Relaxed structures from a DFT study of an O vacancy in a stack of amorphous HfO2 between W(110) electrodes with 6.2 more O per nm²

They can include metastable forms and reference structures, such as a clean host or a free molecule. Learned potentials proposed many of the starting structures, and made any amorphous part.

A periodic cell (Hf52O117W80, net moment 1 μB), relaxed in HSE06:
249
Lattice="10.3903 0 0 -0.9665 10.9352 0 -1.0394 0.0606 28.8357" pbc="T T T"
W 7.879 2.612 0.024
W 5.159 3.392 0.031
W 2.501 6.732 0.011
W 7.124 10.851 0.043
W 0.127 2.073 0.073
W 2.524 4.084 0.089
W -0.095 4.852 0.364
W 1.58 0.353 2.206
W 9.328 1.035 2.24
W 6.658 1.713 2.239
W 4.005 2.395 2.187
W 6.447 4.433 2.223
W 3.775 5.123 2.235
W 8.821 6.542 2.241
W 6.192 7.172 2.18
W 3.542 7.887 2.183
W 0.87 8.563 2.165
W 8.597 9.231 2.191
W 5.953 9.911 2.168
W 3.268 10.625 2.155
W 1.366 3.051 2.266
W 9.074 3.746 2.293
W 1.132 5.85 2.294
W 5.444 0.71 4.425
W 4.979 6.187 4.43
W 7.401 8.226 4.44
W 4.721 8.925 4.412
W -0.584 10.269 4.449
W 8.118 0.014 4.463
W 2.79 1.372 4.468
W 0.137 2.057 4.502
W 7.871 2.743 4.475
W 5.207 3.439 4.46
W 2.561 4.114 4.461
W -0.116 4.794 4.473
W 7.622 5.478 4.462
W 2.328 6.865 4.465
W -0.352 7.542 4.465
W 2.068 9.597 4.454
W 3.537 7.895 6.643
W 5.95 9.9 6.63
W 9.353 1.007 6.731
W 6.67 1.723 6.658
W 4.002 2.404 6.685
W 1.352 3.084 6.741
W 6.437 4.44 6.684
W 3.792 5.116 6.681
W 1.068 5.814 6.656
W 6.191 7.185 6.652
W 0.85 8.587 6.667
W 8.6 9.208 6.713
W 3.285 10.599 6.708
W 1.597 0.33 6.779
W 9.092 3.774 6.754
W 8.854 6.488 6.756
W 2.241 6.878 8.587
W 5.544 0.711 8.733
W 2.593 4.186 8.834
W 4.998 6.161 8.808
W 7.148 10.947 8.843
W 7.98 2.711 8.865
W -0.275 7.393 8.929
W 7.374 8.163 8.89
W 4.812 8.802 8.897
W -0.491 10.153 8.926
W 3.072 1.488 9.04
W 0.365 2.068 9.033
W 5.334 3.335 8.963
W 7.551 5.444 9.019
W 2.121 9.68 9.017
W -0.033 4.657 9.219
O 3.294 5.898 10.108
O 7.986 9.662 10.207
O 5.44 10.368 10.192
O 5.823 4.954 10.33
O 0.65 0.625 10.438
O 3.619 3.221 10.357
O 8.373 4.105 10.356
O 8.119 6.95 10.387
O 8.347 1.324 10.52
O 3.431 8.716 10.499
O 0.373 3.227 10.745
O 3.16 0.147 10.819
O 0.168 6.214 10.777
Hf 1.827 7.536 11.354
Hf 6.888 2.702 11.497
Hf 4.144 4.863 11.748
Hf 3.915 10.378 11.819
O 0.078 8.511 11.865
Hf 7.005 10.466 11.89
Hf 0.542 10.49 11.96
O 6.319 0.904 12.166
Hf 9.15 7.074 12.187
O 9.881 0.092 12.545
Hf -0.035 2.29 12.46
O 2.596 6.105 12.547
O 5.467 9.167 12.534
O 5.65 3.664 12.726
O 2.398 9.124 12.727
O 1.792 1.46 12.892
O 8.354 2.564 12.901
O 7.941 8.722 12.889
O 5.172 6.104 13.106
O 3.241 3.825 13.311
O 7.9 6.268 13.623
O 0.106 6.406 13.647
O 4.225 0.291 13.705
O 0.146 3.919 13.684
Hf 6.255 7.709 13.777
Hf 1.765 5.115 14.134
O 0.325 9.801 14.143
O 7.781 0.046 14.228
Hf 3.224 1.988 14.257
Hf 8.76 10.153 14.527
O -0.361 1.376 14.569
Hf 5.424 4.643 14.591
Hf 2.273 9.672 14.712
Hf 8.086 2.11 14.875
Hf 9.205 5.293 14.901
O 7.334 4.04 14.989
O 4.606 8.589 15.017
O 4.807 2.768 15.364
O 7.297 8.745 15.365
O 2.025 3.124 15.519
O 3.566 5.461 15.487
O 5.988 6.475 15.616
O 2.333 0.605 15.714
Hf 5.62 10.187 15.829
O 2.236 8.037 15.936
O 0.872 5.445 15.961
O 6.834 1.258 16.241
O 9.34 3.064 16.198
Hf 0.622 1.718 16.347
O -1.181 7.013 16.263
O 3.593 10.543 16.392
O -1.546 10.829 16.494
Hf 4.113 7.21 16.666
Hf 7.334 7.397 17.045
Hf 2.593 4.343 17.201
Hf 0.747 7.26 17.212
Hf 5.356 2.236 17.312
O 6.137 9.169 17.469
O 0.51 9.349 17.456
O 4.689 4.171 17.582
O 2.647 6.292 17.737
Hf 1.997 10.808 17.675
O 0.847 3.248 17.75
Hf 9.248 4.154 17.918
O 3.482 1.863 18.019
O 7.226 3.28 18.088
O 5.62 6.623 18.108
O 1.049 0.86 18.319
O 0.073 5.647 18.451
Hf -1.21 10.133 18.491
O 7.899 5.698 18.649
O 3.947 8.682 18.613
O 5.838 0.676 18.695
O 8.313 8.243 18.674
O 8.388 0.102 19.048
Hf 6.049 4.811 18.996
O 1.197 7.703 19.246
O 2.379 4.259 19.291
Hf 5.671 9.794 19.439
O -0.906 2.777 19.514
O 2.219 10.663 19.627
Hf 7.629 1.931 19.718
Hf 1.342 2.527 19.721
O 5.61 2.906 19.883
Hf 1.228 5.755 20.093
Hf 2.693 8.567 20.18
Hf 4.6 1.166 20.386
Hf 7.962 7.042 20.352
O -0.684 9.861 20.39
O 6.497 8.459 20.817
O 6.659 5.471 20.855
O 4.144 9.938 20.914
O 6.844 0.634 21.008
O 2.983 2.244 20.951
O -0.554 6.625 21.03
O 2.816 6.602 21.07
O 0.735 4.034 21.195
O 0.708 1.46 21.587
O 7.81 2.938 21.62
O 1.732 9.235 21.884
Hf 0.048 10.307 22.092
Hf -0.635 3.005 22.343
O 4.796 1.188 22.465
O 7.732 7.037 22.58
Hf 6.874 1.377 22.941
Hf 7.019 4.942 22.908
O 3.997 8.162 22.878
Hf 6.005 8.168 22.946
Hf 3.407 10.118 22.91
Hf 2.402 2.339 22.975
O 9.097 4.85 23.095
Hf 3.253 6.226 23.086
Hf -0.604 6.833 23.088
O -0.892 8.949 23.238
O 2.573 0.285 23.27
O 8.885 1.314 23.295
O 5.353 6.12 23.256
O 5.646 10.178 23.36
O 2.956 4.245 23.466
O 1.348 6.782 23.545
O 6.299 3.239 23.659
O 0.591 2.644 23.923
O 3.588 10.257 24.935
O 0.741 0.16 25.047
O 2.997 2.121 24.998
O 6.045 8.164 25.013
O 6.763 1.202 25.121
O 7.183 5.355 25.109
O -0.892 7.058 25.113
Hf -0.842 1.409 25.236
O 3.339 6.401 25.231
O 1.069 9.017 25.239
O 7.775 10.427 25.276
Hf 2.745 0.092 25.426
Hf -0.992 9.193 25.367
O 8.663 3.209 25.47
O 0.937 5.014 25.596
Hf 6.487 3.171 25.749
Hf 2.779 4.073 25.693
O 4.804 4.36 25.696
Hf 5.722 10.158 25.671
Hf 1.42 7.055 25.779
Hf 5.443 6.325 25.954
Hf -1.233 5.12 26.25
O 0.05 6.71 27.313
O 2.82 0.22 27.425
O -0.058 1.059 27.392
O 7.242 4.154 27.356
O 4.749 7.695 27.416
O -0.633 9.179 27.433
O 4.577 10.449 27.445
O 5.242 2.346 27.485
O 2.459 3.025 27.479
O 2.12 8.306 27.493
O 6.996 9.693 27.505
O -0.308 3.836 27.667
W 6.466 8.058 28.747
W 4.452 0.673 28.772
W 1.729 1.381 28.753
W 6.655 5.465 28.832
W 4.117 6.109 28.819
W -1.244 7.549 28.784
W 3.73 8.861 28.753
W 1.091 9.58 28.766
W -1.648 10.384 28.768

A periodic cell (Hf52O117W80), relaxed in HSE06:
249
Lattice="10.3903 0 0 -0.9665 10.9352 0 -1.0394 0.0606 28.8357" pbc="T T T"
W 7.861 2.594 0.033
W 5.149 3.387 0.029
W 7.685 5.392 0.005
W 2.491 6.723 0.008
W 7.118 10.839 0.039
W 0.117 2.059 0.071
W 2.515 4.077 0.086
W -0.108 4.842 0.365
W 3.257 10.611 2.148
W 1.57 0.341 2.201
W 9.317 1.021 2.239
W 6.643 1.7 2.24
W 3.993 2.384 2.183
W 6.434 4.422 2.226
W 3.763 5.113 2.236
W 8.807 6.534 2.241
W 6.18 7.161 2.178
W 3.529 7.877 2.18
W 0.857 8.553 2.159
W 8.584 9.219 2.19
W 5.939 9.898 2.162
W 1.353 3.04 2.265
W 9.062 3.733 2.294
W 1.117 5.839 2.291
W 5.429 0.699 4.422
W 4.965 6.177 4.432
W 7.386 8.216 4.44
W 4.707 8.914 4.411
W -0.599 10.259 4.449
W 2.775 1.363 4.464
W 0.121 2.048 4.502
W 7.856 2.734 4.476
W 5.19 3.431 4.46
W 2.544 4.107 4.461
W -0.131 4.786 4.475
W 7.607 5.47 4.464
W 2.312 6.857 4.465
W -0.366 7.531 4.466
W 2.053 9.585 4.452
W 7.135 10.939 4.461
W 3.521 7.883 6.646
W 5.931 9.889 6.629
W 9.332 0.998 6.73
W 6.651 1.715 6.656
W 3.979 2.399 6.68
W 1.333 3.076 6.742
W 6.418 4.431 6.686
W 3.775 5.109 6.685
W 1.052 5.807 6.662
W 6.174 7.176 6.657
W 0.833 8.579 6.666
W 8.581 9.198 6.713
W 3.264 10.591 6.702
W 1.576 0.323 6.777
W 9.073 3.768 6.757
W 8.836 6.479 6.763
W 2.226 6.87 8.596
W 5.512 0.71 8.721
W 2.576 4.177 8.842
W 4.983 6.15 8.822
W 7.12 10.935 8.84
W 7.949 2.704 8.871
W -0.288 7.392 8.935
W 7.353 8.155 8.9
W 4.791 8.797 8.899
W -0.514 10.142 8.921
W 3.045 1.476 9.041
W 0.331 2.069 9.032
W 5.314 3.333 8.952
W 7.535 5.442 9.027
W 2.102 9.67 9.006
W -0.045 4.66 9.221
O 3.28 5.879 10.113
O 7.959 9.664 10.209
O 5.412 10.381 10.171
O 3.612 3.214 10.348
O 0.649 0.612 10.411
O 8.335 4.093 10.367
O 5.797 4.917 10.35
O 8.079 6.935 10.402
O 8.318 1.325 10.495
O 3.405 8.719 10.497
O 0.349 3.223 10.742
O 3.142 0.151 10.799
O 0.139 6.229 10.769
Hf 1.787 7.556 11.369
Hf 6.854 2.758 11.523
Hf 4.109 4.883 11.796
O 0.032 8.54 11.834
Hf 3.894 10.4 11.815
Hf 6.997 10.522 11.893
Hf 0.525 10.515 11.977
O 6.284 0.938 12.135
Hf 9.108 7.102 12.209
O 9.874 0.126 12.538
Hf -0.036 2.333 12.498
O 5.454 9.196 12.492
O 2.581 6.15 12.565
O 2.356 9.173 12.711
O 5.59 3.667 12.776
O 1.787 1.476 12.891
O 8.331 2.553 12.884
O 7.913 8.757 12.868
O 5.153 6.118 13.152
O 3.136 3.834 13.269
O 0.07 6.421 13.596
O 4.222 0.321 13.709
O 0.1 3.941 13.703
O 7.849 6.341 13.687
Hf 6.211 7.771 13.764
O 0.305 9.84 14.123
O 7.771 0.079 14.209
Hf 1.712 5.143 14.151
Hf 3.226 2.034 14.262
Hf 8.743 10.173 14.534
O -0.374 1.403 14.569
Hf 5.435 4.697 14.665
Hf 2.241 9.717 14.712
Hf 8.078 2.147 14.879
O 4.575 8.643 14.939
O 7.331 4.058 14.956
Hf 9.167 5.387 14.986
O 7.237 8.793 15.313
O 4.752 2.865 15.435
O 2 3.173 15.524
O 3.532 5.455 15.478
O 2.335 0.669 15.669
O 5.876 6.547 15.767
O 2.231 7.964 15.803
Hf 5.599 10.2 15.824
O 0.75 5.483 15.928
O -1.063 7.32 16.077
O 6.76 1.284 16.183
O 9.316 3.084 16.225
Hf 0.603 1.783 16.345
O 3.532 10.432 16.392
O -1.535 10.839 16.489
Hf 4.009 7.294 16.589
Hf 7.487 7.405 16.962
Hf 2.739 4.284 17.23
Hf 0.739 7.286 17.168
Hf 5.444 2.318 17.384
O 6.125 9.15 17.431
O 0.624 9.407 17.379
O 4.849 4.325 17.638
Hf 1.991 10.925 17.64
O 2.651 6.273 17.681
O 0.855 3.285 17.779
O 3.479 2.022 17.928
Hf 9.282 4.183 17.986
O 7.313 3.155 18.098
O 1.08 0.886 18.282
O 0.06 5.735 18.409
Hf -1.143 10.1 18.462
O 5.818 0.607 18.638
O 6.409 6.692 18.622
O 8.545 8.148 18.616
O 4.056 8.447 18.614
O 7.446 10.941 19.021
Hf 6.222 4.737 19.168
O 1.234 7.742 19.195
O 2.402 4.294 19.29
Hf 5.697 9.717 19.399
O 8.217 5.087 19.49
O 2.298 10.652 19.555
Hf 7.719 1.846 19.71
Hf 1.395 2.537 19.724
O -0.788 2.594 19.709
O 5.633 2.813 19.82
Hf 1.203 5.795 20.066
Hf 2.729 8.542 20.148
Hf 7.89 6.977 20.289
Hf 4.658 1.106 20.389
O -0.603 9.944 20.351
O 6.542 8.508 20.844
O 3.041 2.215 20.939
O 4.169 9.9 20.883
O 6.847 0.613 20.991
O 6.317 5.502 21.049
O -0.514 6.713 21.021
O 2.789 6.613 21.073
O 0.792 4.064 21.194
O 0.794 1.453 21.621
O 7.751 2.934 21.607
O 1.77 9.233 21.859
Hf 0.086 10.296 22.086
Hf -0.657 3 22.196
O 4.824 1.146 22.464
O 7.728 7.001 22.561
O 4.033 8.135 22.844
Hf 6.867 1.385 22.928
Hf 2.381 2.328 22.949
Hf 6.989 4.938 22.918
Hf 6.035 8.169 22.933
Hf 3.432 10.09 22.9
O 9.081 4.824 23.038
Hf -0.61 6.809 23.036
Hf 3.246 6.218 23.074
O 8.889 1.312 23.229
O -0.892 8.945 23.222
O 2.603 0.271 23.268
O 5.663 10.169 23.357
O 2.961 4.238 23.463
O 5.355 6.144 23.496
O 1.353 6.774 23.545
O 6.275 3.234 23.676
O 0.554 2.654 23.862
O 3.602 10.232 24.928
O 0.759 0.163 25.037
O 2.963 2.117 24.991
O 6.098 8.195 25.018
O 6.762 1.208 25.109
Hf -0.808 1.44 25.128
O -0.879 7.054 25.099
O 7.207 5.332 25.151
O 3.308 6.385 25.237
O 1.07 9.016 25.231
Hf -0.993 9.197 25.336
O 7.793 10.455 25.259
Hf 2.761 0.082 25.411
O 8.666 3.195 25.486
O 0.92 4.995 25.594
Hf 2.775 4.065 25.668
O 4.795 4.349 25.72
Hf 5.742 10.171 25.655
Hf 6.489 3.171 25.755
Hf 1.393 7.048 25.756
Hf 5.433 6.344 25.859
Hf -1.224 5.111 26.231
O 0.043 6.695 27.313
O 2.813 0.209 27.42
O -0.049 1.043 27.415
O 7.24 4.127 27.387
O 4.748 7.664 27.399
O -0.64 9.165 27.423
O 4.576 10.436 27.44
O 5.229 2.329 27.493
O 2.455 3.025 27.479
O 2.113 8.289 27.486
O 7.003 9.694 27.501
O -0.316 3.828 27.673
W 1.72 1.368 28.75
W 6.461 8.049 28.74
W 3.731 8.846 28.736
W 4.443 0.661 28.764
W 4.108 6.103 28.828
W -1.252 7.538 28.775
W 1.088 9.568 28.756
W -1.66 10.371 28.754

A periodic cell (Hf52O117W80), relaxed in HSE06:
249
Lattice="10.3903 0 0 -0.9665 10.9352 0 -1.0394 0.0606 28.8357" pbc="T T T"
W 7.884 2.65 0.027
W 5.162 3.429 0.036
W 7.699 5.441 -0.001
W 2.506 6.766 0.017
W 7.123 10.889 0.045
W 0.129 2.112 0.081
W 2.528 4.119 0.093
W -0.091 4.887 0.369
W 1.585 0.392 2.209
W 9.33 1.073 2.245
W 6.663 1.752 2.243
W 4.012 2.433 2.192
W 6.451 4.473 2.226
W 3.779 5.161 2.238
W 8.826 6.579 2.245
W 6.195 7.212 2.181
W 3.547 7.926 2.189
W 0.875 8.601 2.169
W 8.6 9.27 2.192
W 5.956 9.951 2.175
W 3.273 10.665 2.161
W 1.371 3.088 2.272
W 9.076 3.785 2.297
W 1.137 5.887 2.297
W 5.448 0.748 4.435
W 4.981 6.225 4.434
W 7.402 8.268 4.443
W 4.725 8.966 4.415
W 8.12 0.054 4.467
W 2.795 1.407 4.475
W 0.142 2.097 4.501
W 7.872 2.781 4.48
W 5.211 3.476 4.465
W 2.568 4.151 4.465
W -0.113 4.831 4.475
W 7.623 5.515 4.462
W 2.329 6.904 4.468
W -0.35 7.582 4.465
W 2.073 9.637 4.461
W -0.58 10.308 4.451
W 1.066 5.854 6.65
W 6.186 7.227 6.647
W 3.538 7.944 6.643
W 5.953 9.951 6.647
W 9.359 1.046 6.727
W 6.67 1.768 6.672
W 4.017 2.441 6.699
W 1.359 3.12 6.739
W 6.439 4.481 6.697
W 3.795 5.156 6.679
W 8.852 6.527 6.749
W 0.849 8.626 6.673
W 8.603 9.255 6.707
W 3.296 10.637 6.727
W 1.611 0.368 6.781
W 9.095 3.808 6.755
W 2.241 6.926 8.576
W 8.148 0.091 8.843
W 5.573 0.746 8.773
W 2.584 4.231 8.816
W 4.971 6.205 8.808
W 7.362 8.207 8.848
W 8.01 2.751 8.876
W -0.29 7.43 8.927
W 4.8 8.841 8.911
W -0.489 10.191 8.937
W 3.094 1.542 9.038
W 0.371 2.077 9.02
W 5.322 3.37 9.021
W 7.514 5.464 9.002
W 2.117 9.725 9.051
W -0.05 4.676 9.194
O 3.255 5.971 10.144
O 8.016 9.693 10.166
O 8.405 4.176 10.335
O 5.805 5.039 10.331
O 8.185 7.009 10.292
O 5.447 10.402 10.251
O 3.566 3.243 10.356
O 0.607 0.675 10.504
O 3.437 8.759 10.527
O 8.425 1.396 10.685
O 0.379 3.245 10.714
O 0.183 6.208 10.746
O 3.16 0.15 10.863
Hf 1.871 7.522 11.352
Hf 6.882 2.635 11.478
Hf 4.085 4.85 11.713
Hf 6.979 10.309 11.851
Hf 0.525 10.422 11.921
Hf 3.915 10.383 11.879
O 0.12 8.42 11.961
Hf 9.147 6.998 12.118
O 6.43 0.861 12.324
Hf -0.123 2.133 12.288
O 5.429 9.086 12.542
O 5.587 3.617 12.642
O 2.472 6.053 12.585
O 8.844 10.887 12.558
O 7.902 8.584 12.837
O 2.411 9.11 12.763
O 1.71 1.384 12.88
O 8.373 2.824 13.007
O 5.065 6.094 13.068
O 3.253 3.813 13.346
O 7.744 5.99 13.295
O 0.22 3.772 13.566
O -0.117 6.211 13.708
O 4.199 0.267 13.764
Hf 6.259 7.592 13.75
Hf 3.127 1.953 14.234
Hf 1.668 5.051 14.17
O 0.295 9.712 14.181
Hf 8.919 4.806 14.411
O 6.757 10.746 14.404
O -0.459 1.265 14.534
Hf 5.298 4.507 14.49
Hf 8.738 10.003 14.547
Hf 2.198 9.654 14.748
Hf 7.985 1.896 14.818
O 7.094 3.785 14.979
O 4.809 8.497 15.08
O 4.651 2.716 15.421
O 7.708 8.336 15.373
O 1.93 3.106 15.481
O 3.559 5.354 15.455
O 5.994 6.3 15.506
O 2.273 0.6 15.704
O 2.371 7.937 15.856
Hf 5.477 10.178 15.995
O 9.246 3.043 16.058
O 1.052 5.485 16.086
O 6.732 1.249 16.257
Hf 0.54 1.679 16.284
O 8.686 5.7 16.274
O 3.483 10.404 16.448
Hf 4.215 6.996 16.482
O -1.521 10.758 16.478
Hf 7.402 7.141 16.996
Hf 2.565 4.278 17.186
Hf 5.337 2.315 17.331
Hf 1.088 7.225 17.349
O 0.588 9.268 17.42
O 6.288 9.258 17.494
O 4.673 4.226 17.629
O 0.76 3.22 17.682
Hf 1.922 10.851 17.725
Hf 9.257 4.26 17.76
O 2.833 6.271 17.786
O 3.434 1.926 17.98
O 5.699 6.6 17.992
O 7.228 3.335 18.069
O 1.002 0.825 18.308
Hf -1.259 10.065 18.44
O 0.106 5.719 18.462
O 8.461 8.101 18.512
O 5.834 0.729 18.68
O 7.916 5.66 18.765
O 4.172 8.66 18.843
O 8.474 0.195 19.053
Hf 6.05 4.825 19.053
O 2.271 4.232 19.257
O 1.405 7.682 19.335
O -0.902 2.938 19.489
Hf 5.711 9.872 19.47
O 2.263 10.67 19.623
Hf 7.673 2.013 19.709
Hf 1.25 2.514 19.699
O 5.617 2.95 19.891
Hf 1.217 5.728 20.17
Hf 8.015 7.082 20.341
O -0.721 9.727 20.343
Hf 4.59 1.196 20.386
Hf 2.914 8.466 20.353
O 6.602 8.539 20.794
O 2.928 2.223 20.927
O 6.618 5.573 20.896
O 4.167 10.08 20.949
O 6.89 0.707 20.999
O -0.525 6.632 21.048
O 2.876 6.452 21.102
O 0.797 4.009 21.292
O 0.615 1.43 21.527
O 7.822 3 21.613
O 1.761 9.265 21.869
Hf 0.058 10.306 22
Hf -0.641 3.04 22.377
O 4.781 1.257 22.475
O 7.759 7.102 22.59
O 4.02 8.194 22.625
Hf 6.872 1.435 22.936
Hf 7.036 5.012 22.936
Hf 6.029 8.225 22.927
Hf 3.409 10.183 22.911
Hf 2.403 2.374 22.962
O 9.108 4.9 23.11
Hf 3.285 6.231 23.125
Hf -0.581 6.885 23.113
O -0.855 9.008 23.232
O 2.547 0.316 23.258
O 8.864 1.376 23.329
O 5.374 6.199 23.326
O 5.639 10.223 23.349
O 2.983 4.27 23.477
O 1.377 6.828 23.539
O 6.314 3.301 23.658
O 0.605 2.647 23.927
O 3.587 10.254 24.927
O 3.015 2.152 24.991
O 6.025 8.225 24.991
O 0.755 0.206 25.104
O 6.722 1.245 25.114
O 7.204 5.412 25.117
O -0.876 7.106 25.119
O 3.36 6.479 25.236
O 1.077 9.053 25.244
Hf -0.828 1.452 25.262
O 7.778 10.476 25.277
Hf 2.753 0.127 25.429
Hf -0.978 9.247 25.374
O 8.667 3.249 25.475
O 0.966 5.051 25.595
Hf 2.792 4.094 25.716
O 4.812 4.413 25.69
Hf 5.724 10.208 25.678
Hf 6.487 3.211 25.755
Hf 1.431 7.096 25.793
Hf 5.455 6.379 25.953
Hf -1.236 5.162 26.271
O 0.055 6.742 27.317
O 2.823 0.256 27.426
O -0.058 1.098 27.407
O 7.25 4.197 27.355
O 4.755 7.738 27.416
O -0.631 9.213 27.435
O 4.576 10.49 27.444
O 5.247 2.393 27.484
O 2.459 3.049 27.484
O 2.122 8.342 27.499
O 6.996 9.731 27.505
O -0.3 3.872 27.669
W 6.47 8.094 28.747
W 4.451 0.707 28.778
W 1.733 1.414 28.762
W 4.123 6.145 28.818
W -1.241 7.585 28.787
W 3.733 8.9 28.757
W 1.09 9.613 28.772
W -1.646 10.416 28.775

A periodic cell (Hf52O117W80, net moment 1 μB), relaxed in HSE06:
249
Lattice="10.3903 0 0 -0.9665 10.9352 0 -1.0394 0.0606 28.8357" pbc="T T T"
W 7.872 2.602 0.023
W 5.153 3.389 0.025
W 2.494 6.727 0.01
W 7.118 10.843 0.044
W 0.123 2.067 0.073
W 2.519 4.079 0.085
W -0.103 4.846 0.363
W 1.574 0.35 2.204
W 9.321 1.031 2.239
W 6.65 1.709 2.238
W 3.999 2.391 2.184
W 6.44 4.429 2.22
W 3.769 5.119 2.232
W 8.812 6.539 2.238
W 6.185 7.168 2.176
W 3.535 7.883 2.18
W 0.863 8.56 2.162
W 8.59 9.227 2.188
W 5.945 9.906 2.166
W 3.262 10.621 2.151
W 1.359 3.048 2.264
W 9.067 3.742 2.291
W 1.124 5.846 2.29
W 5.437 0.708 4.423
W 4.972 6.186 4.428
W 7.392 8.226 4.439
W 4.715 8.924 4.41
W -0.592 10.269 4.446
W 8.109 0.014 4.461
W 2.783 1.373 4.463
W 0.129 2.058 4.5
W 7.862 2.743 4.473
W 5.2 3.44 4.458
W 2.553 4.115 4.457
W -0.124 4.794 4.47
W 7.614 5.478 4.461
W 2.321 6.864 4.461
W -0.361 7.541 4.462
W 2.061 9.596 4.451
W 3.532 7.898 6.64
W 5.944 9.901 6.632
W 9.344 1.011 6.727
W 6.661 1.727 6.655
W 3.992 2.408 6.679
W 1.344 3.089 6.737
W 6.427 4.441 6.682
W 3.784 5.119 6.68
W 1.061 5.816 6.651
W 6.184 7.186 6.654
W 0.846 8.593 6.658
W 8.59 9.212 6.71
W 3.277 10.604 6.703
W 1.588 0.335 6.774
W 9.082 3.78 6.753
W 8.844 6.492 6.753
W 2.236 6.88 8.586
W 5.529 0.718 8.727
W 8.103 0.018 8.837
W 2.58 4.192 8.835
W 4.984 6.16 8.813
W 7.966 2.714 8.866
W -0.262 7.411 8.906
W 7.361 8.161 8.902
W 4.8 8.8 8.895
W -0.501 10.163 8.918
W 3.06 1.497 9.036
W 0.351 2.083 9.023
W 5.32 3.34 8.958
W 7.533 5.454 9.026
W 2.108 9.692 9.012
W -0.049 4.677 9.211
O 3.284 5.898 10.108
O 7.969 9.673 10.207
O 5.428 10.383 10.18
O 5.804 4.934 10.35
O 0.624 0.64 10.425
O 3.612 3.234 10.358
O 8.353 4.109 10.359
O 7.998 6.928 10.441
O 8.315 1.344 10.526
O 3.41 8.731 10.497
O 0.36 3.246 10.739
O 3.128 0.181 10.81
O 0.115 6.259 10.757
Hf 1.777 7.567 11.346
Hf 6.858 2.755 11.499
Hf 4.116 4.89 11.767
Hf 3.888 10.42 11.786
O 0.029 8.542 11.856
Hf 6.982 10.52 11.875
Hf 0.514 10.515 11.952
O 6.28 0.948 12.144
Hf 9.084 7.116 12.173
O 9.86 0.135 12.539
Hf -0.051 2.322 12.456
O 2.566 6.146 12.549
O 5.442 9.205 12.504
O 2.35 9.185 12.7
O 5.618 3.688 12.774
O 1.775 1.48 12.896
O 8.328 2.594 12.899
O 7.904 8.77 12.871
O 5.141 6.134 13.15
O 3.172 3.839 13.272
O 0.043 6.403 13.584
O 4.226 0.32 13.716
O 0.112 3.935 13.687
O 7.845 6.336 13.664
Hf 6.205 7.775 13.749
Hf 1.732 5.129 14.131
O 0.291 9.829 14.134
O 7.756 0.097 14.21
Hf 3.225 2.029 14.244
Hf 8.733 10.195 14.514
O -0.385 1.408 14.57
Hf 5.436 4.693 14.635
Hf 2.232 9.711 14.69
Hf 8.079 2.157 14.871
Hf 9.197 5.375 14.908
O 4.575 8.628 14.946
O 7.341 4.091 15.002
O 7.239 8.81 15.312
O 4.759 2.867 15.432
O 2.013 3.17 15.511
O 3.546 5.453 15.48
O 2.334 0.66 15.665
O 5.894 6.543 15.776
O 2.218 7.964 15.805
Hf 5.583 10.214 15.8
O 0.761 5.49 15.893
O 6.767 1.286 16.183
O 9.331 3.098 16.221
O -1.166 7.139 16.163
Hf 0.618 1.766 16.331
O 3.538 10.436 16.388
O -1.534 10.837 16.488
Hf 3.988 7.283 16.58
Hf 7.385 7.493 16.99
Hf 2.747 4.271 17.231
Hf 0.724 7.25 17.169
Hf 5.433 2.308 17.364
O 6.115 9.161 17.427
O 0.597 9.371 17.371
Hf 1.982 10.898 17.631
O 4.831 4.302 17.674
O 2.631 6.259 17.675
O 0.909 3.272 17.755
O 3.488 1.992 17.936
Hf 9.315 4.06 18.038
O 7.274 3.158 18.096
O 1.093 0.869 18.269
O 0.052 5.679 18.386
Hf -1.143 10.101 18.469
O 6.368 6.652 18.585
O 8.506 8.156 18.632
O 4.039 8.44 18.614
O 5.835 0.623 18.65
O 7.435 10.894 19.026
Hf 6.2 4.702 19.208
O 1.211 7.713 19.189
O 2.401 4.279 19.309
O -0.808 2.537 19.44
O 8.196 5.102 19.418
Hf 5.683 9.708 19.426
O 2.294 10.632 19.543
Hf 7.702 1.802 19.695
Hf 1.389 2.524 19.726
O 5.648 2.804 19.896
Hf 1.179 5.776 20.06
Hf 2.705 8.53 20.151
Hf 7.884 6.958 20.304
Hf 4.65 1.093 20.396
O -0.594 9.972 20.356
O 6.519 8.477 20.838
O 3.026 2.189 20.944
O 4.147 9.889 20.881
O 6.855 0.549 20.988
O -0.535 6.699 21.02
O 0.658 4.026 21.106
O 6.367 5.484 21.07
O 2.758 6.599 21.074
O 0.764 1.483 21.643
O 7.887 2.806 21.551
O 1.752 9.237 21.856
Hf 0.075 10.313 22.105
Hf -0.625 3.006 22.361
O 4.835 1.141 22.466
O 7.73 7.029 22.57
O 4.024 8.134 22.828
Hf 6.917 1.347 22.918
Hf 6.026 8.174 22.949
Hf 3.429 10.086 22.907
Hf 2.427 2.31 22.981
Hf 6.986 4.992 22.998
Hf -0.606 6.84 23.047
O 9.083 4.851 23.076
Hf 3.239 6.219 23.084
O -0.897 8.957 23.226
O 2.606 0.259 23.275
O 8.917 1.306 23.325
O 2.964 4.234 23.438
O 5.669 10.162 23.355
O 5.346 6.158 23.493
O 1.35 6.774 23.545
O 6.353 3.219 23.633
O 0.622 2.657 23.946
O 3.601 10.207 24.929
O 0.77 0.153 25.04
O 3.023 2.103 24.997
O 6.085 8.194 25.028
O 6.732 1.193 25.104
O 7.203 5.357 25.145
O -0.882 7.06 25.1
O 3.309 6.38 25.236
O 1.071 9.007 25.232
Hf -0.795 1.423 25.255
O 7.795 10.454 25.301
Hf 2.771 0.067 25.428
Hf -0.989 9.193 25.357
O 8.665 3.204 25.469
O 0.929 4.999 25.598
Hf 6.486 3.152 25.747
Hf 2.778 4.06 25.686
O 4.806 4.341 25.678
Hf 5.74 10.166 25.683
Hf 1.397 7.043 25.775
Hf 5.42 6.342 25.894
Hf -1.233 5.115 26.248
O 0.038 6.701 27.314
O 2.816 0.212 27.425
O -0.045 1.057 27.393
O 7.237 4.133 27.361
O 4.742 7.678 27.399
O -0.638 9.173 27.429
O 4.572 10.441 27.444
O 5.234 2.336 27.485
O 2.452 3.019 27.473
O 2.111 8.296 27.49
O 6.996 9.687 27.511
O -0.313 3.828 27.669
W 6.457 8.046 28.744
W 3.727 8.851 28.744
W 4.448 0.666 28.771
W 1.726 1.374 28.753
W 6.648 5.454 28.829
W 4.11 6.101 28.815
W -1.254 7.541 28.781
W 1.085 9.571 28.764
W -1.653 10.376 28.766
